Relaxed structures from a DFT study of HF adsorbed on bare Ni(100)

They can include metastable forms and reference structures, such as a clean host or a free molecule. Learned potentials proposed many of the starting structures, and made any amorphous part.

A slab (FHNi64, net moment 48.1 μB), relaxed in r2SCAN+rVV10 with the first 32 atoms held:
66
Lattice="9.8011 0 0 0 9.8011 0 0 0 22" pbc="T T F"
Ni 1.225 1.225 5
Ni 3.675 1.225 5
Ni 6.126 1.225 5
Ni 8.576 1.225 5
Ni 1.225 3.675 5
Ni 3.675 3.675 5
Ni 6.126 3.675 5
Ni 8.576 3.675 5
Ni 1.225 6.126 5
Ni 3.675 6.126 5
Ni 6.126 6.126 5
Ni 8.576 6.126 5
Ni 1.225 8.576 5
Ni 3.675 8.576 5
Ni 6.126 8.576 5
Ni 8.576 8.576 5
Ni 0 0 6.733
Ni 2.45 0 6.733
Ni 4.901 0 6.733
Ni 7.351 0 6.733
Ni 0 2.45 6.733
Ni 2.45 2.45 6.733
Ni 4.901 2.45 6.733
Ni 7.351 2.45 6.733
Ni 0 4.901 6.733
Ni 2.45 4.901 6.733
Ni 4.901 4.901 6.733
Ni 7.351 4.901 6.733
Ni 0 7.351 6.733
Ni 2.45 7.351 6.733
Ni 4.901 7.351 6.733
Ni 7.351 7.351 6.733
Ni 1.222 1.222 8.49
Ni 3.677 1.224 8.498
Ni 6.127 1.231 8.494
Ni 8.576 1.225 8.498
Ni 1.218 3.671 8.482
Ni 3.677 3.676 8.494
Ni 6.127 3.674 8.489
Ni 8.571 3.675 8.495
Ni 1.231 6.128 8.507
Ni 3.668 6.134 8.522
Ni 6.125 6.125 8.494
Ni 8.577 6.124 8.497
Ni 1.24 8.562 8.516
Ni 3.673 8.57 8.509
Ni 6.13 8.584 8.482
Ni 8.58 8.579 8.491
Ni 2.446 4.864 10.149
Ni 4.939 7.354 10.15
Ni 0.001 -0.001 10.164
Ni 2.449 0.018 10.161
Ni 4.905 0.002 10.159
Ni 2.447 2.446 10.16
Ni 0.002 2.451 10.163
Ni 4.901 2.456 10.166
Ni 7.35 2.451 10.165
Ni -0.001 4.897 10.159
Ni 4.894 4.908 10.168
Ni 7.345 4.901 10.166
Ni 7.356 7.354 10.16
Ni 9.783 7.352 10.161
Ni 7.35 9.799 10.163
Ni 2.42 7.379 10.291
H 3.59 6.211 12.034
F 2.963 6.857 12.35

A slab (FHNi64, net moment 48.1 μB), relaxed in r2SCAN+rVV10 with the first 32 atoms held:
66
Lattice="9.8011 0 0 0 9.8011 0 0 0 22" pbc="T T F"
Ni 1.225 1.225 5
Ni 3.675 1.225 5
Ni 6.126 1.225 5
Ni 8.576 1.225 5
Ni 1.225 3.675 5
Ni 3.675 3.675 5
Ni 6.126 3.675 5
Ni 8.576 3.675 5
Ni 1.225 6.126 5
Ni 3.675 6.126 5
Ni 6.126 6.126 5
Ni 8.576 6.126 5
Ni 1.225 8.576 5
Ni 3.675 8.576 5
Ni 6.126 8.576 5
Ni 8.576 8.576 5
Ni 0 0 6.733
Ni 2.45 0 6.733
Ni 4.901 0 6.733
Ni 7.351 0 6.733
Ni 0 2.45 6.733
Ni 2.45 2.45 6.733
Ni 4.901 2.45 6.733
Ni 7.351 2.45 6.733
Ni 0 4.901 6.733
Ni 2.45 4.901 6.733
Ni 4.901 4.901 6.733
Ni 7.351 4.901 6.733
Ni 0 7.351 6.733
Ni 2.45 7.351 6.733
Ni 4.901 7.351 6.733
Ni 7.351 7.351 6.733
Ni 1.225 1.225 8.497
Ni 3.673 1.222 8.489
Ni 6.128 1.224 8.498
Ni 8.577 1.231 8.493
Ni 1.22 3.675 8.493
Ni 3.668 3.671 8.481
Ni 6.127 3.677 8.495
Ni 8.577 3.674 8.487
Ni 1.226 6.124 8.497
Ni 3.682 6.128 8.508
Ni 6.118 6.134 8.523
Ni 8.575 6.125 8.494
Ni 1.229 8.579 8.49
Ni 3.69 8.562 8.517
Ni 6.123 8.57 8.51
Ni 8.58 8.583 8.481
Ni 4.897 4.863 10.15
Ni 2.451 -0.001 10.163
Ni 4.899 0.018 10.161
Ni 7.356 0.002 10.159
Ni 4.897 2.446 10.16
Ni 2.452 2.451 10.162
Ni 7.352 2.456 10.166
Ni 9.8 2.452 10.164
Ni 2.449 4.896 10.159
Ni 7.344 4.907 10.167
Ni 9.795 4.9 10.165
Ni 0.005 7.354 10.16
Ni 2.432 7.352 10.161
Ni 7.389 7.354 10.15
Ni -0.001 9.8 10.162
Ni 4.87 7.379 10.292
H 6.038 6.209 12.035
F 5.409 6.852 12.352

A slab (FHNi64, net moment 48.1 μB), relaxed in r2SCAN+rVV10 with the first 32 atoms held:
66
Lattice="9.8011 0 0 0 9.8011 0 0 0 22" pbc="T T F"
Ni 1.225 1.225 5
Ni 3.675 1.225 5
Ni 6.126 1.225 5
Ni 8.576 1.225 5
Ni 1.225 3.675 5
Ni 3.675 3.675 5
Ni 6.126 3.675 5
Ni 8.576 3.675 5
Ni 1.225 6.126 5
Ni 3.675 6.126 5
Ni 6.126 6.126 5
Ni 8.576 6.126 5
Ni 1.225 8.576 5
Ni 3.675 8.576 5
Ni 6.126 8.576 5
Ni 8.576 8.576 5
Ni 0 0 6.733
Ni 2.45 0 6.733
Ni 4.901 0 6.733
Ni 7.351 0 6.733
Ni 0 2.45 6.733
Ni 2.45 2.45 6.733
Ni 4.901 2.45 6.733
Ni 7.351 2.45 6.733
Ni 0 4.901 6.733
Ni 2.45 4.901 6.733
Ni 4.901 4.901 6.733
Ni 7.351 4.901 6.733
Ni 0 7.351 6.733
Ni 2.45 7.351 6.733
Ni 4.901 7.351 6.733
Ni 7.351 7.351 6.733
Ni 1.225 1.22 8.492
Ni 3.674 1.226 8.496
Ni 6.129 1.229 8.488
Ni 8.576 1.225 8.497
Ni 1.221 3.668 8.481
Ni 3.679 3.682 8.508
Ni 6.112 3.69 8.516
Ni 8.573 3.673 8.49
Ni 1.226 6.127 8.495
Ni 3.683 6.118 8.523
Ni 6.12 6.123 8.51
Ni 8.575 6.128 8.499
Ni 1.224 8.577 8.488
Ni 3.675 8.575 8.495
Ni 6.133 8.58 8.481
Ni 8.582 8.577 8.494
Ni 2.413 4.897 10.15
Ni 4.904 7.389 10.15
Ni 0.002 -0.001 10.164
Ni 4.904 0.006 10.16
Ni 7.349 0 10.162
Ni 2.446 2.449 10.158
Ni 4.902 2.432 10.16
Ni 0.001 2.452 10.162
Ni 7.35 2.451 10.163
Ni 7.369 4.899 10.161
Ni 9.797 4.897 10.161
Ni 2.457 7.344 10.167
Ni 0.006 7.352 10.166
Ni 7.352 7.356 10.159
Ni 2.45 9.796 10.165
Ni 4.929 4.87 10.292
H 3.766 6.036 12.044
F 4.41 5.406 12.354

A slab (FHNi64, net moment 40.9 μB), relaxed in rev-vdW-DF2 with the first 32 atoms held:
66
Lattice="9.8913 0 0 0 9.8913 0 0 0 22.2024" pbc="T T F"
Ni 1.236 1.236 5.046
Ni 3.709 1.236 5.046
Ni 6.182 1.236 5.046
Ni 8.655 1.236 5.046
Ni 1.236 3.709 5.046
Ni 3.709 3.709 5.046
Ni 6.182 3.709 5.046
Ni 8.655 3.709 5.046
Ni 1.236 6.182 5.046
Ni 3.709 6.182 5.046
Ni 6.182 6.182 5.046
Ni 8.655 6.182 5.046
Ni 1.236 8.655 5.046
Ni 3.709 8.655 5.046
Ni 6.182 8.655 5.046
Ni 8.655 8.655 5.046
Ni 0 0 6.795
Ni 2.473 0 6.795
Ni 4.946 0 6.795
Ni 7.419 0 6.795
Ni 0 2.473 6.795
Ni 2.473 2.473 6.795
Ni 4.946 2.473 6.795
Ni 7.419 2.473 6.795
Ni 0 4.946 6.795
Ni 2.473 4.946 6.795
Ni 4.946 4.946 6.795
Ni 7.419 4.946 6.795
Ni 0 7.419 6.795
Ni 2.473 7.419 6.795
Ni 4.946 7.419 6.795
Ni 7.419 7.419 6.795
Ni 1.236 1.236 8.566
Ni 3.71 1.236 8.567
Ni 6.182 1.236 8.567
Ni 8.655 1.236 8.567
Ni 1.236 3.71 8.567
Ni 3.709 3.709 8.566
Ni 6.182 3.708 8.565
Ni 8.655 3.709 8.566
Ni 1.236 6.182 8.567
Ni 3.708 6.182 8.566
Ni 6.182 6.182 8.563
Ni 8.656 6.182 8.566
Ni 1.236 8.655 8.567
Ni 3.709 8.655 8.566
Ni 6.182 8.656 8.566
Ni 8.655 8.655 8.566
Ni 0 0 10.26
Ni 2.473 0 10.26
Ni 4.945 -0.001 10.261
Ni 7.419 -0.001 10.261
Ni 0 2.473 10.26
Ni 2.473 2.473 10.26
Ni 4.945 2.474 10.261
Ni 7.419 2.474 10.261
Ni -0.001 4.945 10.261
Ni 2.474 4.945 10.261
Ni 4.948 4.948 10.258
Ni 7.416 4.948 10.258
Ni -0.001 7.419 10.261
Ni 2.474 7.419 10.261
Ni 4.948 7.416 10.259
Ni 7.416 7.416 10.259
H 6.182 6.181 12.221
F 6.166 6.188 13.173

A slab (FHNi64, net moment 40.5 μB), relaxed in vdW-DF2 with the first 32 atoms held:
66
Lattice="10.2343 0 0 0 10.2343 0 0 0 22.9724" pbc="T T F"
Ni 1.279 1.279 5.221
Ni 3.837 1.279 5.221
Ni 6.397 1.279 5.221
Ni 8.955 1.279 5.221
Ni 1.279 3.837 5.221
Ni 3.837 3.837 5.221
Ni 6.397 3.837 5.221
Ni 8.955 3.837 5.221
Ni 1.279 6.397 5.221
Ni 3.837 6.397 5.221
Ni 6.397 6.397 5.221
Ni 8.955 6.397 5.221
Ni 1.279 8.955 5.221
Ni 3.837 8.955 5.221
Ni 6.397 8.955 5.221
Ni 8.955 8.955 5.221
Ni 0 0 7.031
Ni 2.558 0 7.031
Ni 5.118 0 7.031
Ni 7.676 0 7.031
Ni 0 2.558 7.031
Ni 2.558 2.558 7.031
Ni 5.118 2.558 7.031
Ni 7.676 2.558 7.031
Ni 0 5.118 7.031
Ni 2.558 5.118 7.031
Ni 5.118 5.118 7.031
Ni 7.676 5.118 7.031
Ni 0 7.676 7.031
Ni 2.558 7.676 7.031
Ni 5.118 7.676 7.031
Ni 7.676 7.676 7.031
Ni 1.279 1.279 8.865
Ni 3.838 1.279 8.865
Ni 6.397 1.279 8.866
Ni 8.955 1.279 8.865
Ni 1.279 3.838 8.865
Ni 3.838 3.838 8.864
Ni 6.397 3.837 8.864
Ni 8.956 3.837 8.864
Ni 1.279 6.397 8.866
Ni 3.836 6.397 8.863
Ni 6.397 6.397 8.86
Ni 8.956 6.396 8.864
Ni 1.279 8.955 8.865
Ni 3.837 8.956 8.864
Ni 6.397 8.957 8.864
Ni 8.955 8.955 8.865
Ni 0 0 10.611
Ni 2.559 0 10.611
Ni 5.117 -0.001 10.611
Ni 7.676 -0.001 10.611
Ni 0 2.559 10.611
Ni 2.559 2.559 10.61
Ni 5.117 2.56 10.611
Ni 7.676 2.56 10.611
Ni 2.56 5.117 10.611
Ni 5.12 5.121 10.608
Ni 7.672 5.12 10.608
Ni 10.233 5.117 10.611
Ni 2.56 7.676 10.611
Ni 5.12 7.673 10.607
Ni 7.672 7.672 10.608
Ni 10.233 7.676 10.611
H 6.372 6.418 12.779
F 6.357 6.433 13.724

A slab (FHNi64, net moment 43.1 μB), relaxed in RPBE with the first 32 atoms held:
66
Lattice="10.0491 0 0 0 10.0491 0 0 0 22.5566" pbc="T T F"
Ni 1.256 1.256 5.127
Ni 3.768 1.256 5.127
Ni 6.281 1.256 5.127
Ni 8.793 1.256 5.127
Ni 1.256 3.768 5.127
Ni 3.768 3.768 5.127
Ni 6.281 3.768 5.127
Ni 8.793 3.768 5.127
Ni 1.256 6.281 5.127
Ni 3.768 6.281 5.127
Ni 6.281 6.281 5.127
Ni 8.793 6.281 5.127
Ni 1.256 8.793 5.127
Ni 3.768 8.793 5.127
Ni 6.281 8.793 5.127
Ni 8.793 8.793 5.127
Ni 0 0 6.903
Ni 2.512 0 6.903
Ni 5.025 0 6.903
Ni 7.537 0 6.903
Ni 0 2.512 6.903
Ni 2.512 2.512 6.903
Ni 5.025 2.512 6.903
Ni 7.537 2.512 6.903
Ni 0 5.025 6.903
Ni 2.512 5.025 6.903
Ni 5.025 5.025 6.903
Ni 7.537 5.025 6.903
Ni 0 7.537 6.903
Ni 2.512 7.537 6.903
Ni 5.025 7.537 6.903
Ni 7.537 7.537 6.903
Ni 1.256 1.256 8.704
Ni 3.769 1.256 8.705
Ni 6.281 1.256 8.705
Ni 8.793 1.256 8.705
Ni 1.256 3.769 8.705
Ni 3.769 3.769 8.705
Ni 6.281 3.768 8.704
Ni 8.793 3.769 8.705
Ni 1.256 6.281 8.705
Ni 3.768 6.281 8.704
Ni 6.281 6.281 8.701
Ni 8.794 6.281 8.704
Ni 1.256 8.793 8.705
Ni 3.769 8.793 8.705
Ni 6.281 8.794 8.704
Ni 8.793 8.793 8.705
Ni 0 0 10.417
Ni 2.512 0 10.417
Ni 5.024 -0.001 10.417
Ni 7.537 -0.001 10.417
Ni 0 2.512 10.417
Ni 2.512 2.512 10.416
Ni 5.024 2.513 10.417
Ni 7.537 2.513 10.417
Ni -0.001 5.024 10.417
Ni 2.513 5.024 10.417
Ni 5.028 5.028 10.417
Ni 7.534 5.028 10.416
Ni -0.001 7.537 10.417
Ni 2.513 7.537 10.417
Ni 5.028 7.534 10.417
Ni 7.534 7.534 10.416
H 6.328 6.291 12.666
F 6.335 6.296 13.609
